Relaxed structures from a DFT study of Os on Mg's site in MgO (Fm-3m)

They can include metastable forms and reference structures, such as a clean host or a free molecule. Learned potentials proposed many of the starting structures, and made any amorphous part.

A periodic cell (Mg79O80Os), relaxed in DD-r2SCAN (33.3% exact exchange):
160
Lattice="4.1658 8.3316 -8.3316 8.3316 8.3316 4.1658 8.3316 -8.3316 4.1658" pbc="T T T"
O 6.244 6.253 -6.252
Mg 4.165 6.249 -6.248
Mg 6.247 8.332 -6.249
O 8.335 8.332 -6.245
O 8.326 2.086 -4.166
Mg 10.414 2.083 -4.165
O 2.082 4.166 -4.165
Mg 4.164 4.165 -4.164
O 6.247 4.167 -4.166
Mg 8.33 4.166 -4.166
O 10.411 4.171 -4.166
O 4.165 6.246 -4.16
Mg 6.246 6.25 -4.165
O 8.329 6.249 -4.167
Mg 10.411 6.251 -4.166
O 6.25 8.332 -4.161
Mg 8.33 8.332 -4.166
O 10.414 8.332 -4.165
O 8.329 10.414 -4.167
Mg 10.411 10.413 -4.166
O 10.411 12.492 -4.166
Mg 6.248 0 -2.082
O 8.326 0 -2.081
Mg 10.414 0 -2.083
O 2.078 2.079 -2.078
Mg 4.165 2.082 -2.08
O 6.248 2.084 -2.082
Mg 8.331 2.082 -2.084
O 10.418 2.079 -2.087
Mg 12.497 2.083 -2.083
O 14.575 2.079 -2.087
O 4.164 4.164 -2.081
Mg 6.248 4.166 -2.082
O 8.332 4.164 -2.084
Mg 10.415 4.167 -2.084
O 12.496 4.171 -2.079
Mg 14.578 4.167 -2.083
O 6.248 6.248 -2.082
Mg 8.331 6.246 -2.085
O 10.413 6.25 -2.084
O 14.578 6.25 -2.082
Mg 16.662 6.249 -2.081
Mg 12.496 6.251 -2.08
Mg 6.248 8.332 -2.082
O 8.332 8.332 -2.086
Mg 10.416 8.332 -2.084
O 12.497 8.332 -2.083
Mg 14.578 8.332 -2.084
Mg 8.331 10.417 -2.085
O 10.413 10.414 -2.084
Mg 12.496 10.413 -2.08
O 14.578 10.414 -2.082
Mg 16.662 10.414 -2.081
Mg 10.415 12.497 -2.084
O 12.496 12.492 -2.079
Mg 14.578 12.497 -2.083
O 12.497 0 -2.013
Mg 6.251 -2.086 0
O 8.333 -2.083 -0.002
Mg 10.415 -2.082 0.001
Os -0.001 0 0.001
O 2.152 0 0.001
Mg 4.187 0 0.001
O 6.252 0 0.001
Mg 8.332 0 0
O 10.411 0 0.005
Mg 12.496 0 0.022
Mg 2.082 2.083 0.001
O 4.17 2.086 0.001
Mg 6.251 2.086 0
O 8.333 2.083 -0.002
Mg 10.415 2.082 0.001
O 12.496 2.086 0.006
Mg 14.578 2.082 0.001
Mg 4.166 4.166 0.002
O 6.249 4.167 0.001
Mg 8.332 4.165 -0.001
O 10.414 4.166 0.001
Mg 12.496 4.166 0.002
O 14.578 4.164 0
Mg 16.661 4.165 -0.001
Mg 6.25 6.25 0
O 8.331 6.246 -0.005
Mg 10.413 6.25 0
O 12.495 6.249 0.003
Mg 14.577 6.246 0.001
O 16.657 6.246 0
Mg 18.746 6.249 0
Mg 8.332 8.332 -0.021
O 10.417 8.332 -0.004
Mg 12.496 8.332 0.001
O 14.576 8.332 0
Mg 16.641 8.332 0
O 18.676 8.332 0
Mg 10.413 10.414 0
O 12.495 10.414 0.003
Mg 14.577 10.417 0.001
O 8.331 8.332 2.014
O 4.165 -4.166 2.083
Mg 6.249 -4.165 2.084
O 8.331 -4.161 2.08
Mg 10.413 -4.165 2.085
Mg 4.166 -2.082 2.082
O 6.249 -2.082 2.083
Mg 8.332 -2.081 2.081
O 10.414 -2.082 2.085
Mg 12.497 -2.086 2.086
Mg 6.25 0 2.085
O 8.331 0 2.084
Mg 10.412 0 2.085
O 12.496 0 2.087
Mg 4.166 2.082 2.082
O 6.249 2.082 2.083
Mg 8.332 2.081 2.081
O 10.414 2.082 2.085
Mg 12.497 2.086 2.086
O 14.58 2.084 2.083
O 4.165 4.166 2.083
Mg 6.249 4.165 2.084
O 8.331 4.161 2.08
Mg 10.413 4.165 2.085
O 12.496 4.168 2.085
Mg 14.58 4.166 2.083
O 16.663 4.168 2.082
Mg 8.331 6.249 2.084
Mg 12.497 6.25 2.085
O 14.58 6.248 2.083
Mg 16.662 6.25 2.081
O 6.252 6.253 2.088
O 10.409 6.253 2.088
O 18.75 6.253 2.079
Mg 10.413 8.332 2.084
O 12.501 8.332 2.082
O 8.331 -6.179 4.166
O 10.417 -4.161 4.167
Mg 8.331 -4.144 4.166
O 8.331 -2.079 4.166
Mg 10.416 -2.081 4.167
O 12.499 -2.083 4.168
Mg 8.331 0 4.166
O 10.414 0 4.166
Mg 12.498 0 4.167
O 14.578 0 4.162
O 8.331 2.079 4.166
Mg 10.416 2.081 4.167
O 12.499 2.083 4.168
Mg 14.582 2.082 4.166
O 16.663 2.086 4.161
Mg 8.331 4.144 4.166
O 10.417 4.161 4.167
Mg 12.498 4.165 4.167
O 14.581 4.164 4.167
Mg 16.664 4.166 4.165
O 8.331 6.179 4.166
Mg 10.414 6.249 4.167
O 12.502 6.246 4.167
O 12.492 0 6.246
Mg 14.58 0 6.25
Mg 16.663 2.083 6.249
O 14.584 2.079 6.254

A periodic cell (Mg79O80Os, charge +2, net moment 2 μB), relaxed in r2SCAN:
160
Lattice="4.2038 8.4076 -8.4076 8.4076 8.4076 4.2038 8.4076 -8.4076 4.2038" pbc="T T T"
O 6.289 6.318 -6.321
Mg 6.342 8.408 -6.269
Mg 4.203 6.266 -6.245
O 8.407 2.092 -4.204
Mg 10.449 2.141 -4.204
O 2.101 4.204 -4.203
Mg 4.202 4.196 -4.193
O 6.3 4.206 -4.207
Mg 8.397 4.211 -4.204
O 10.525 4.192 -4.205
O 4.202 6.316 -4.203
Mg 6.309 6.303 -4.194
O 8.405 6.305 -4.209
Mg 10.507 6.315 -4.205
O 6.294 8.408 -4.209
Mg 8.414 8.408 -4.201
O 10.507 8.408 -4.207
O 8.405 10.51 -4.209
Mg 10.507 10.5 -4.205
O 10.525 12.623 -4.205
Mg 6.305 0 -2.102
O 8.412 0 -2.112
Mg 10.472 0 -2.065
O 12.611 0 -2.139
O 2.085 2.09 -2.085
Mg 4.213 2.105 -2.106
O 6.305 2.101 -2.102
Mg 8.398 2.105 -2.097
O 10.525 2.09 -2.118
O 14.697 2.09 -2.118
O 4.2 4.201 -2.096
Mg 6.305 4.204 -2.101
O 8.41 4.201 -2.107
Mg 10.505 4.211 -2.099
O 12.609 4.192 -2.118
Mg 14.715 4.211 -2.097
O 6.305 6.306 -2.101
Mg 8.407 6.303 -2.11
O 10.508 6.304 -2.105
Mg 12.61 6.315 -2.099
O 14.71 6.304 -2.101
Mg 6.305 8.408 -2.102
O 8.406 8.408 -2.111
Mg 10.512 8.408 -2.111
O 12.607 8.408 -2.099
Mg 14.704 8.408 -2.105
O 16.818 8.408 -2.09
Mg 8.407 10.512 -2.11
O 10.508 10.511 -2.105
Mg 12.609 10.5 -2.099
O 14.71 10.511 -2.101
Mg 10.505 12.604 -2.099
O 12.609 12.623 -2.118
Mg 14.715 12.604 -2.097
Mg 12.61 2.141 -2.042
Mg 8.408 8.408 -0.054
Mg 6.314 -2.105 0.001
O 8.413 -2.103 -0.002
Mg 10.504 -2.104 0.011
Os -0.001 0 0
O 2.064 0 0.001
Mg 4.258 0 0.002
O 6.315 0 -0.001
Mg 8.404 0 0.007
O 10.52 0 -0.003
Mg 2.161 2.141 0.001
O 4.203 2.092 0.001
Mg 6.314 2.105 0.001
O 8.413 2.103 -0.002
Mg 10.504 2.104 0.011
O 12.61 2.092 0.001
Mg 14.717 2.105 0.01
Mg 4.213 4.211 0.001
O 6.31 4.206 0.004
Mg 8.408 4.196 -0.01
O 10.509 4.204 0
Mg 12.61 4.211 0.01
O 14.708 4.201 -0.003
Mg 16.805 4.196 -0.001
Mg 6.301 6.303 -0.009
O 8.408 6.316 0
Mg 10.514 6.303 -0.01
O 12.605 6.305 0.002
Mg 14.704 6.303 0
O 16.815 6.316 -0.001
Mg 18.857 6.266 0
O 10.498 8.408 0.004
Mg 12.614 8.408 -0.006
O 14.703 8.408 0.002
Mg 16.76 8.408 -0.001
O 18.954 8.408 0
Mg 10.514 10.512 -0.01
O 12.605 10.51 0.002
Mg 14.704 10.512 0
Mg 12.61 0 0.055
Mg 8.408 6.266 2.042
O 4.203 -4.204 2.102
Mg 6.303 -4.197 2.098
O 8.409 -4.215 2.119
Mg 10.513 -4.197 2.1
Mg 4.214 -2.104 2.107
O 6.308 -2.104 2.102
Mg 8.408 -2.093 2.1
O 10.51 -2.104 2.106
Mg 12.61 -2.105 2.111
O 4.2 0 2.091
Mg 6.314 0 2.106
O 8.411 0 2.1
Mg 10.505 0 2.111
O 12.612 0 2.112
Mg 4.214 2.104 2.107
O 6.308 2.104 2.102
Mg 8.408 2.093 2.1
O 10.51 2.104 2.106
Mg 12.61 2.105 2.111
O 14.713 2.101 2.102
O 4.203 4.204 2.102
Mg 6.303 4.197 2.098
O 8.409 4.215 2.119
Mg 10.513 4.197 2.1
O 12.607 4.206 2.107
Mg 14.713 4.204 2.102
O 16.818 4.206 2.097
O 6.321 6.318 2.118
O 10.493 6.318 2.118
Mg 12.62 6.303 2.098
O 14.713 6.306 2.102
Mg 16.805 6.303 2.106
O 18.933 6.318 2.086
O 8.407 8.408 2.139
Mg 10.545 8.408 2.065
O 12.606 8.408 2.113
O 8.407 -6.419 4.204
O 10.492 -4.215 4.206
Mg 8.407 -4.137 4.204
O 8.407 -2.094 4.204
Mg 10.511 -2.093 4.206
O 12.613 -2.103 4.21
Mg 8.407 0 4.204
O 10.511 0 4.208
Mg 12.604 0 4.201
O 14.724 0 4.209
O 8.407 2.094 4.204
Mg 10.511 2.093 4.206
O 12.613 2.103 4.21
Mg 14.709 2.105 4.195
O 16.816 2.092 4.204
Mg 8.407 4.137 4.204
O 10.492 4.215 4.206
Mg 12.621 4.196 4.205
O 14.718 4.201 4.208
Mg 16.816 4.211 4.194
Mg 10.569 6.266 4.205
O 12.611 6.316 4.205
O 8.407 6.419 4.204
Mg 16.815 2.141 6.246
Mg 12.6 -2.104 6.301
Mg 14.676 0 6.27
Mg 12.6 2.104 6.301
O 14.729 2.09 6.322

A periodic cell (Mg79O80Os, charge +1, net moment 1 μB), relaxed in r2SCAN:
160
Lattice="4.2038 8.4076 -8.4076 8.4076 8.4076 4.2038 8.4076 -8.4076 4.2038" pbc="T T T"
Mg 4.235 6.338 -6.304
O 6.301 6.298 -6.304
Mg 6.31 8.413 -6.304
O 8.408 8.408 -6.303
O 8.407 2.102 -4.204
Mg 10.509 2.106 -4.204
O 12.61 2.101 -4.2
Mg 4.213 4.204 -4.176
O 6.3 4.204 -4.21
Mg 8.411 4.204 -4.2
O 10.509 4.204 -4.203
Mg 12.607 4.204 -4.197
O 4.195 6.298 -4.213
Mg 6.309 6.306 -4.199
O 8.407 6.306 -4.204
Mg 10.509 6.302 -4.204
O 12.61 6.307 -4.2
O 6.304 8.408 -4.203
Mg 8.407 8.403 -4.206
O 10.509 8.412 -4.197
O 8.414 10.517 -4.193
Mg 10.508 10.499 -4.23
O 12.602 10.517 -4.193
O 10.508 12.612 -4.247
O 12.602 14.706 -4.193
Mg 6.299 0.005 -2.102
O 8.414 -0.004 -2.102
Mg 10.508 0.035 -2.101
O 12.603 -0.004 -2.1
O 2.1 2.102 -2.096
Mg 4.203 2.1 -2.095
O 6.303 2.101 -2.104
Mg 8.405 2.107 -2.102
O 10.508 2.105 -2.101
Mg 12.611 2.107 -2.1
O 14.714 2.101 -2.097
O 4.2 4.204 -2.098
Mg 6.307 4.204 -2.099
O 8.405 4.204 -2.103
Mg 10.508 4.204 -2.101
O 12.612 4.204 -2.098
Mg 14.71 4.204 -2.103
O 6.303 6.307 -2.104
Mg 8.405 6.301 -2.102
O 10.508 6.303 -2.101
Mg 12.611 6.301 -2.1
O 14.714 6.307 -2.097
O 8.414 8.411 -2.102
Mg 10.508 8.373 -2.101
O 12.603 8.411 -2.1
Mg 14.718 8.403 -2.1
O 16.815 8.408 -2.099
Mg 8.374 10.477 -2.101
O 10.508 10.527 -2.101
Mg 12.642 10.477 -2.1
O 14.709 10.517 -2.1
Os 10.508 12.612 -2.101
O 12.593 12.612 -2.1
Mg 14.746 12.612 -2.1
O 10.508 -4.204 0.046
Mg 6.301 -2.101 0.004
O 8.415 -2.11 -0.009
Mg 10.508 -2.091 0.028
O 2.098 -0.003 0.005
Mg 4.203 -0.001 0.001
O 6.307 -0.003 -0.003
Mg 8.406 0.004 0.004
O 10.508 -0.004 -0.005
Mg 12.61 0.004 0.005
Mg 2.1 2.099 0.006
O 4.203 2.1 0.001
Mg 6.305 2.099 -0.004
O 8.406 2.101 -0.002
Mg 10.507 2.106 0.002
O 12.61 2.102 0.002
Mg 14.708 2.102 -0.002
Mg 4.203 4.204 0.001
O 6.305 4.204 -0.005
Mg 8.409 4.204 -0.005
O 10.507 4.204 0.001
Mg 12.606 4.204 -0.002
O 14.717 4.204 0.008
Mg 16.803 4.204 -0.026
Mg 6.305 6.309 -0.004
O 8.406 6.307 -0.002
Mg 10.507 6.302 0.002
O 12.61 6.306 0.002
Mg 14.708 6.306 -0.002
O 16.822 6.298 0.011
Mg 18.916 6.317 -0.026
Mg 8.406 8.404 0.004
O 10.508 8.412 -0.005
Mg 12.61 8.403 0.005
O 14.712 8.408 0.001
Mg 16.814 8.412 -0.003
O 18.916 8.403 0.007
Mg 10.508 10.499 0.028
O 12.602 10.517 -0.009
Mg 14.716 10.509 0.004
O 4.208 -4.204 2.102
Mg 6.304 -4.204 2.107
O 8.408 -4.204 2.107
Mg 10.507 -4.204 2.138
Mg 4.208 -2.1 2.103
O 6.308 -2.102 2.101
Mg 8.405 -2.1 2.109
O 10.508 -2.102 2.108
Mg 12.611 -2.1 2.109
Mg 6.305 -0.003 2.098
O 8.406 0 2.103
Mg 10.508 0.003 2.107
O 12.609 0 2.101
Mg 14.706 -0.005 2.102
Mg 4.202 2.1 2.097
O 6.305 2.102 2.098
Mg 8.408 2.101 2.096
O 10.505 2.102 2.104
Mg 12.605 2.1 2.103
O 14.715 2.11 2.102
O 4.205 4.204 2.1
Mg 6.305 4.204 2.068
O 8.404 4.204 2.099
Mg 10.509 4.204 2.099
O 12.605 4.204 2.104
Mg 14.678 4.204 2.102
O 16.831 4.204 2.102
O 6.305 6.306 2.098
Mg 8.408 6.307 2.096
O 10.505 6.306 2.104
Mg 12.605 6.308 2.103
O 14.715 6.298 2.102
Mg 16.782 6.338 2.103
O 18.916 6.289 2.103
O 8.406 8.408 2.103
Mg 10.508 8.405 2.107
O 12.609 8.408 2.101
Mg 8.407 -8.404 4.202
O 10.508 -4.204 4.211
Mg 10.508 -2.099 4.21
O 12.61 -2.1 4.205
Mg 8.407 -0.004 4.202
O 10.506 0.004 4.209
Mg 12.61 0.001 4.205
O 14.714 0.004 4.201
Mg 10.512 2.101 4.202
O 12.61 2.104 4.205
Mg 14.709 2.102 4.208
O 16.822 2.11 4.195
Mg 8.417 4.204 4.178
O 10.503 4.204 4.212
Mg 12.61 4.204 4.205
O 14.718 4.204 4.198
Mg 16.804 4.204 4.231
Mg 10.512 6.306 4.202
O 12.61 6.304 4.205
Mg 12.61 -2.1 6.301
Mg 14.713 0.003 6.302
Mg 12.615 2.1 6.307
O 14.715 2.102 6.305
Mg 16.813 2.101 6.313

A periodic cell (Mg79O80Os), relaxed in r2SCAN:
160
Lattice="4.2038 8.4076 -8.4076 8.4076 8.4076 4.2038 8.4076 -8.4076 4.2038" pbc="T T T"
Mg 4.203 6.308 -6.308
O 6.301 6.31 -6.31
Mg 6.302 8.408 -6.308
O 8.402 2.104 -4.204
Mg 10.511 2.1 -4.203
O 2.101 4.204 -4.203
Mg 4.202 4.204 -4.202
O 6.304 4.206 -4.204
Mg 8.406 4.204 -4.204
O 10.506 4.209 -4.204
O 4.203 6.303 -4.198
Mg 6.303 6.307 -4.203
O 8.405 6.306 -4.205
Mg 10.506 6.308 -4.204
O 6.306 8.408 -4.199
Mg 8.406 8.408 -4.205
O 10.509 8.408 -4.203
O 8.405 10.509 -4.205
Mg 10.506 10.507 -4.204
O 10.506 12.606 -4.204
Mg 6.305 0 -2.101
O 8.403 0 -2.1
Mg 10.511 0 -2.104
O 2.097 2.098 -2.097
Mg 4.203 2.101 -2.099
O 6.305 2.103 -2.101
Mg 8.407 2.101 -2.103
O 10.513 2.098 -2.106
Mg 12.611 2.1 -2.104
O 14.708 2.098 -2.106
O 4.202 4.202 -2.1
Mg 6.305 4.204 -2.101
O 8.408 4.202 -2.103
Mg 10.51 4.204 -2.103
O 12.61 4.209 -2.099
Mg 14.711 4.204 -2.102
O 6.305 6.305 -2.101
Mg 8.407 6.303 -2.104
O 10.508 6.307 -2.103
Mg 12.61 6.308 -2.098
O 14.711 6.307 -2.101
Mg 16.814 6.307 -2.1
Mg 6.305 8.408 -2.101
O 8.407 8.408 -2.106
Mg 10.511 8.408 -2.104
O 12.611 8.408 -2.101
Mg 14.71 8.408 -2.103
Mg 8.407 10.513 -2.104
O 10.508 10.509 -2.103
Mg 12.61 10.507 -2.098
O 14.711 10.509 -2.101
Mg 16.814 10.509 -2.1
Mg 10.51 12.611 -2.103
O 12.61 12.606 -2.099
Mg 14.711 12.611 -2.102
O 12.611 0 -2.029
Mg 6.308 -2.105 0
O 8.409 -2.102 -0.002
Mg 10.51 -2.101 0.001
Os -0.001 0 0
O 2.174 0 0.001
Mg 4.227 0 0.001
O 6.309 0 0.001
Mg 8.408 0 -0.001
O 10.507 0 0.005
Mg 12.61 0 0.025
Mg 2.099 2.1 0.001
O 4.208 2.104 0.001
Mg 6.308 2.105 0
O 8.409 2.102 -0.002
Mg 10.51 2.101 0.001
O 12.61 2.104 0.005
Mg 14.711 2.101 0
Mg 4.204 4.204 0.002
O 6.306 4.206 0.001
Mg 8.408 4.204 0
O 10.509 4.204 0.001
Mg 12.61 4.204 0.001
O 14.711 4.202 0
Mg 16.814 4.204 -0.001
Mg 6.307 6.307 0.001
O 8.407 6.303 -0.004
Mg 10.507 6.307 0
O 12.609 6.306 0.003
Mg 14.71 6.303 0.001
O 16.81 6.303 0
Mg 18.919 6.308 0
Mg 8.408 8.408 -0.024
O 10.511 8.408 -0.004
Mg 12.609 8.408 0.002
O 14.708 8.408 0
Mg 16.79 8.408 0
O 18.844 8.408 0
Mg 10.507 10.509 0
O 12.609 10.509 0.003
Mg 14.71 10.513 0.001
O 8.407 8.408 2.03
O 4.203 -4.204 2.102
Mg 6.306 -4.203 2.103
O 8.407 -4.199 2.1
Mg 10.508 -4.203 2.104
Mg 4.203 -2.101 2.101
O 6.306 -2.101 2.102
Mg 8.408 -2.1 2.099
O 10.509 -2.101 2.104
Mg 12.611 -2.105 2.105
O 4.207 0 2.105
Mg 6.307 0 2.104
O 8.407 0 2.102
Mg 10.507 0 2.105
O 12.61 0 2.107
Mg 4.203 2.101 2.101
O 6.306 2.101 2.102
Mg 8.408 2.1 2.1
O 10.509 2.101 2.104
Mg 12.611 2.105 2.105
O 14.713 2.103 2.102
O 4.203 4.204 2.102
Mg 6.306 4.203 2.103
O 8.407 4.199 2.1
Mg 10.508 4.203 2.104
O 12.61 4.206 2.104
Mg 14.713 4.204 2.102
O 16.815 4.206 2.101
O 6.309 6.31 2.107
Mg 8.407 6.308 2.105
O 10.505 6.31 2.107
Mg 12.611 6.307 2.105
O 14.713 6.305 2.102
Mg 16.815 6.307 2.1
O 18.921 6.31 2.098
Mg 10.506 8.408 2.105
O 12.615 8.408 2.101
O 8.407 -6.233 4.204
Mg 8.407 -4.179 4.204
O 10.511 -4.199 4.205
O 8.407 -2.097 4.204
Mg 10.512 -2.1 4.205
O 12.613 -2.102 4.206
Mg 8.407 0 4.204
O 10.509 0 4.204
Mg 12.612 0 4.206
O 14.712 0 4.2
O 8.407 2.097 4.204
Mg 10.512 2.1 4.205
O 12.613 2.102 4.206
Mg 14.715 2.101 4.205
O 16.815 2.104 4.199
Mg 8.407 4.179 4.204
O 10.511 4.199 4.205
Mg 12.612 4.204 4.205
O 14.714 4.202 4.205
Mg 16.816 4.204 4.203
O 8.407 6.233 4.204
Mg 10.507 6.308 4.205
O 12.616 6.303 4.205
O 12.606 0 6.304
Mg 14.715 0 6.309
O 14.717 2.098 6.311
Mg 16.815 2.1 6.309
